Relaxed structures from a DFT study of cyclo[CH(SiI3)CHCHCHCH] adsorbed on Si-terminated NbSi2(10-12)

They can include metastable forms and reference structures, such as a clean host or a free molecule. Learned potentials proposed many of the starting structures, and made any amorphous part.

A slab (C5H5I3Nb27Si61), relaxed in rev-vdW-DF2 with the first 45 atoms held:
101
Lattice="14.3393 0 0 -4.658 10.7008 0 0 0 27.5" pbc="T T F"
Si 10.837 1.617 6
Si 6.56 2.243 6.037
Si -0.275 5.184 6
Si 9.787 5.81 6.037
Si 2.952 8.751 6
Si -1.325 9.377 6.037
Si 13.782 0.504 6.487
Si 2.67 4.071 6.487
Si 5.897 7.638 6.487
Nb 8.364 0.541 6.881
Si 4.105 1.081 6.863
Nb 11.592 4.108 6.881
Si 7.332 4.648 6.863
Nb 0.479 7.674 6.881
Si 10.559 8.215 6.863
Nb 0.284 2.986 7.313
Nb 3.511 6.553 7.313
Nb 6.738 10.12 7.313
Nb 1.702 0.082 7.744
Nb 4.929 3.648 7.744
Nb 8.156 7.215 7.744
Si 9.119 3.031 7.763
Si -1.993 6.598 7.763
Si 1.234 10.165 7.763
Si 12.238 1.901 8.138
Si 1.126 5.468 8.138
Si 4.353 9.035 8.138
Si 6.803 2.023 8.588
Si 2.526 2.649 8.626
Si 10.03 5.59 8.588
Si 5.753 6.216 8.626
Si -1.082 9.157 8.588
Si 8.981 9.783 8.626
Si 9.748 0.911 9.076
Si -1.364 4.478 9.076
Si 1.863 8.045 9.076
Nb 4.331 0.947 9.47
Si 0.071 1.487 9.451
Nb 7.558 4.514 9.47
Si 3.298 5.054 9.451
Nb 10.785 8.081 9.47
Si 6.525 8.621 9.451
Nb 10.589 3.393 9.901
Nb -0.523 6.96 9.901
Nb 2.704 10.526 9.901
Nb 12.003 0.494 10.304
Si 5.096 3.442 10.31
Nb 0.902 4.057 10.308
Si 8.315 6.993 10.315
Nb 4.125 7.62 10.297
Si -2.793 10.559 10.333
Si 8.231 2.305 10.697
Si 11.447 5.87 10.706
Si 0.325 9.432 10.702
Si 12.833 3.074 11.18
Si 5.961 6.007 11.242
Si 1.717 6.634 11.167
Si 9.166 9.552 11.218
Si 4.957 10.192 11.169
Si 2.706 2.409 11.318
Si 8.948 4.901 11.706
Si -2.191 8.458 11.715
Si 5.671 1.331 11.819
Nb 0.286 1.381 12.035
Nb 3.54 4.988 12.001
Nb 6.765 8.512 12.035
Si 10.473 1.9 12.206
Si -0.66 5.448 12.205
Si 2.616 9.018 12.214
Nb 6.616 3.778 12.368
Nb 9.809 7.332 12.398
Nb 3.326 0.16 12.459
Nb 8.006 0.901 12.822
Nb 0.076 7.997 12.823
Si 12.262 0.227 12.941
Si 1.151 3.806 12.94
Nb 11.197 4.456 12.866
Si 4.391 7.367 12.946
Si 4.236 2.814 13.207
Si 7.419 6.201 13.204
Si -3.776 9.761 13.183
Si 12.781 2.582 13.578
Si 8.932 3.291 13.591
Si 1.727 6.189 13.568
Si -2.18 6.845 13.595
Si 4.957 9.75 13.57
Si 1.073 10.337 13.599
C 3.03 1.085 15.032
H 1.946 1.179 15.016
C 3.946 2.275 15.036
H 6.162 2.16 15.075
C -0.938 10.626 15.251
C 5.199 0.19 15.389
H -1.384 9.643 15.403
C 5.283 1.721 15.597
H 3.543 3.139 15.589
H 1.051 10.281 16.151
Si 5.609 2.26 17.378
I 5.724 4.724 17.359
I 7.792 1.315 18.024
I 3.836 1.481 18.893

A slab (C5H5I3Nb27Si61), relaxed in rev-vdW-DF2 with the first 45 atoms held:
101
Lattice="14.3393 0 0 -4.658 10.7008 0 0 0 27.5" pbc="T T F"
Si 10.837 1.617 6
Si 6.56 2.243 6.037
Si -0.275 5.184 6
Si 9.787 5.81 6.037
Si 2.952 8.751 6
Si -1.325 9.377 6.037
Si 13.782 0.504 6.487
Si 2.67 4.071 6.487
Si 5.897 7.638 6.487
Nb 8.364 0.541 6.881
Si 4.105 1.081 6.863
Nb 11.592 4.108 6.881
Si 7.332 4.648 6.863
Nb 0.479 7.674 6.881
Si 10.559 8.215 6.863
Nb 0.284 2.986 7.313
Nb 3.511 6.553 7.313
Nb 6.738 10.12 7.313
Nb 1.702 0.082 7.744
Nb 4.929 3.648 7.744
Nb 8.156 7.215 7.744
Si 9.119 3.031 7.763
Si -1.993 6.598 7.763
Si 1.234 10.165 7.763
Si 12.238 1.901 8.138
Si 1.126 5.468 8.138
Si 4.353 9.035 8.138
Si 6.803 2.023 8.588
Si 2.526 2.649 8.626
Si 10.03 5.59 8.588
Si 5.753 6.216 8.626
Si -1.082 9.157 8.588
Si 8.981 9.783 8.626
Si 9.748 0.911 9.076
Si -1.364 4.478 9.076
Si 1.863 8.045 9.076
Nb 4.331 0.947 9.47
Si 0.071 1.487 9.451
Nb 7.558 4.514 9.47
Si 3.298 5.054 9.451
Nb 10.785 8.081 9.47
Si 6.525 8.621 9.451
Nb 10.589 3.393 9.901
Nb -0.523 6.96 9.901
Nb 2.704 10.526 9.901
Nb 12.006 0.494 10.317
Si 5.076 3.437 10.317
Nb 0.891 4.069 10.315
Si 8.308 6.99 10.319
Nb 4.115 7.627 10.313
Si -2.803 10.549 10.312
Si 8.216 2.301 10.705
Si 11.444 5.852 10.738
Si 0.337 9.46 10.695
Si 2.747 2.432 11.211
Si 12.842 3.085 11.166
Si 1.74 6.686 11.207
Si 9.185 9.562 11.235
Si 4.952 10.191 11.177
Si 5.952 6.005 11.251
Si 5.715 1.359 11.676
Si 8.95 4.902 11.709
Si -2.155 8.469 11.741
Nb 0.314 1.362 12.019
Nb 3.528 4.95 12.043
Nb 6.767 8.509 12.036
Si 10.467 1.864 12.201
Si -0.665 5.499 12.222
Si 2.566 9.026 12.211
Nb 3.351 0.229 12.383
Nb 6.573 3.782 12.395
Nb 9.79 7.351 12.412
Nb 7.965 0.869 12.861
Si 1.239 3.646 12.922
Nb 11.197 4.41 12.932
Nb 0.11 8.083 12.856
Si 12.291 0.143 12.964
Si 4.389 7.348 12.955
Si 4.173 2.634 13.21
Si 7.427 6.212 13.204
Si -3.719 9.782 13.215
Si 12.785 2.466 13.499
Si 8.849 3.23 13.513
Si 1.028 10.514 13.542
Si 1.52 5.898 13.601
Si -2.288 6.811 13.618
Si 4.915 9.716 13.571
H -0.723 5.012 14.745
C -0.473 8.14 15.338
C 0.962 6.222 15.439
C -1.434 6.996 15.37
C 0.84 7.727 15.37
H 1.701 8.385 15.505
H -0.802 9.171 15.462
C -0.517 5.748 15.558
I 10.79 4.27 15.977
H -2.209 7.12 16.149
H 1.65 5.856 16.218
I 0.039 2.533 16.947
Si -1.176 4.677 16.939
I -1.266 5.747 19.146

A slab (C5H5I3Nb27Si61), relaxed in rev-vdW-DF2 with the first 45 atoms held:
101
Lattice="14.3393 0 0 -4.658 10.7008 0 0 0 27.5" pbc="T T F"
Si 10.837 1.617 6
Si 6.56 2.243 6.037
Si -0.275 5.184 6
Si 9.787 5.81 6.037
Si 2.952 8.751 6
Si -1.325 9.377 6.037
Si 13.782 0.504 6.487
Si 2.67 4.071 6.487
Si 5.897 7.638 6.487
Nb 8.364 0.541 6.881
Si 4.105 1.081 6.863
Nb 11.592 4.108 6.881
Si 7.332 4.648 6.863
Nb 0.479 7.674 6.881
Si 10.559 8.215 6.863
Nb 0.284 2.986 7.313
Nb 3.511 6.553 7.313
Nb 6.738 10.12 7.313
Nb 1.702 0.082 7.744
Nb 4.929 3.648 7.744
Nb 8.156 7.215 7.744
Si 9.119 3.031 7.763
Si -1.993 6.598 7.763
Si 1.234 10.165 7.763
Si 12.238 1.901 8.138
Si 1.126 5.468 8.138
Si 4.353 9.035 8.138
Si 6.803 2.023 8.588
Si 2.526 2.649 8.626
Si 10.03 5.59 8.588
Si 5.753 6.216 8.626
Si -1.082 9.157 8.588
Si 8.981 9.783 8.626
Si 9.748 0.911 9.076
Si -1.364 4.478 9.076
Si 1.863 8.045 9.076
Nb 4.331 0.947 9.47
Si 0.071 1.487 9.451
Nb 7.558 4.514 9.47
Si 3.298 5.054 9.451
Nb 10.785 8.081 9.47
Si 6.525 8.621 9.451
Nb 10.589 3.393 9.901
Nb -0.523 6.96 9.901
Nb 2.704 10.526 9.901
Nb 12.01 0.486 10.297
Si 5.093 3.426 10.333
Nb 0.891 4.061 10.304
Si 8.323 7.009 10.31
Nb 4.129 7.624 10.308
Si -2.797 10.56 10.315
Si 8.21 2.299 10.702
Si 11.458 5.872 10.697
Si 0.335 9.437 10.706
Si 2.712 2.418 11.218
Si 12.842 3.058 11.169
Si 1.721 6.641 11.18
Si 9.188 9.574 11.241
Si 4.944 10.201 11.167
Si 5.934 5.976 11.318
Si 5.694 1.325 11.715
Si -2.164 8.468 11.706
Si 8.898 4.898 11.818
Nb 0.311 1.378 12.035
Nb 3.513 4.948 12.035
Nb 6.767 8.556 12.001
Si 10.501 1.884 12.214
Si -0.639 5.467 12.206
Si 2.567 9.015 12.205
Nb 3.355 0.198 12.398
Nb 9.843 7.345 12.368
Nb 6.554 3.727 12.459
Nb 7.962 0.863 12.823
Nb 11.234 4.468 12.822
Si 12.277 0.233 12.946
Si 1.15 3.794 12.941
Si 4.379 7.373 12.94
Nb 0.085 8.024 12.866
Si 4.11 2.627 13.184
Si 7.463 6.381 13.207
Si -3.693 9.768 13.204
Si 12.843 2.617 13.57
Si 8.958 3.204 13.598
Si 1.669 6.149 13.577
Si -2.18 6.857 13.591
Si 4.954 9.756 13.568
Si 1.047 10.413 13.595
H 5.177 4.745 15.022
C 6.262 4.652 15.037
C 7.176 5.844 15.037
H 9.392 5.734 15.072
C 6.954 3.494 15.255
H 6.51 2.511 15.41
C 8.433 3.762 15.389
C 8.515 5.293 15.595
H 6.773 6.709 15.591
H 8.946 3.153 16.15
Si 8.845 5.831 17.377
I 8.945 8.296 17.364
I 11.037 4.899 18.01
I 7.084 5.039 18.897

A slab (C5H5I3Nb27Si61), relaxed in rev-vdW-DF2 with the first 45 atoms held:
101
Lattice="14.3393 0 0 -4.658 10.7008 0 0 0 27.5" pbc="T T F"
Si 10.837 1.617 6
Si 6.56 2.243 6.037
Si -0.275 5.184 6
Si 9.787 5.81 6.037
Si 2.952 8.751 6
Si -1.325 9.377 6.037
Si 13.782 0.504 6.487
Si 2.67 4.071 6.487
Si 5.897 7.638 6.487
Nb 8.364 0.541 6.881
Si 4.105 1.081 6.863
Nb 11.592 4.108 6.881
Si 7.332 4.648 6.863
Nb 0.479 7.674 6.881
Si 10.559 8.215 6.863
Nb 0.284 2.986 7.313
Nb 3.511 6.553 7.313
Nb 6.738 10.12 7.313
Nb 1.702 0.082 7.744
Nb 4.929 3.648 7.744
Nb 8.156 7.215 7.744
Si 9.119 3.031 7.763
Si -1.993 6.598 7.763
Si 1.234 10.165 7.763
Si 12.238 1.901 8.138
Si 1.126 5.468 8.138
Si 4.353 9.035 8.138
Si 6.803 2.023 8.588
Si 2.526 2.649 8.626
Si 10.03 5.59 8.588
Si 5.753 6.216 8.626
Si -1.082 9.157 8.588
Si 8.981 9.783 8.626
Si 9.748 0.911 9.076
Si -1.364 4.478 9.076
Si 1.863 8.045 9.076
Nb 4.331 0.947 9.47
Si 0.071 1.487 9.451
Nb 7.558 4.514 9.47
Si 3.298 5.054 9.451
Nb 10.785 8.081 9.47
Si 6.525 8.621 9.451
Nb 10.589 3.393 9.901
Nb -0.523 6.96 9.901
Nb 2.704 10.526 9.901
Nb 12.009 0.495 10.349
Si 5.078 3.419 10.326
Nb 0.887 4.06 10.315
Si 8.298 6.973 10.319
Nb 4.117 7.623 10.309
Si -2.8 10.569 10.322
Si 8.199 2.296 10.707
Si 11.447 5.888 10.7
Si 0.33 9.439 10.71
Si 9.235 9.543 11.143
Si 12.852 3.142 11.229
Si 5.956 5.987 11.237
Si 1.722 6.627 11.175
Si 4.974 10.226 11.215
Si 2.728 2.433 11.257
Si 5.689 1.325 11.709
Si -2.164 8.479 11.665
Si 8.94 4.887 11.762
Nb 0.309 1.378 12.03
Nb 3.535 4.943 12.034
Nb 6.756 8.49 12.025
Si 10.381 1.944 12.169
Si -0.67 5.47 12.209
Si 2.57 9.008 12.196
Nb 3.337 0.206 12.414
Nb 6.565 3.769 12.425
Nb 9.795 7.359 12.39
Nb 7.934 0.845 12.842
Nb 11.199 4.528 12.872
Nb 0.077 8.013 12.866
Si 1.156 3.776 12.959
Si 4.399 7.293 12.953
Si 7.994 10.525 13.052
Si 4.203 2.642 13.218
Si 7.379 6.204 13.229
Si -3.726 9.763 13.225
Si 12.491 2.149 13.448
Si 1.701 6.16 13.566
Si -2.21 6.963 13.556
Si 4.799 9.602 13.573
Si 1.004 10.406 13.579
Si 8.814 3.164 13.667
H 10.373 1.261 14.958
C 12.116 2.593 15.3
C 11.995 4.092 15.31
C 9.739 3.328 15.417
C 10.679 4.489 15.378
H -1.479 4.748 15.413
H 10.344 5.515 15.533
C 10.672 2.102 15.619
H 12.905 2.204 15.967
H 8.946 3.433 16.178
I 7.266 9.946 17.172
Si 10.52 1.275 17.303
I 8.16 0.65 17.617
I 11.285 2.767 19.099
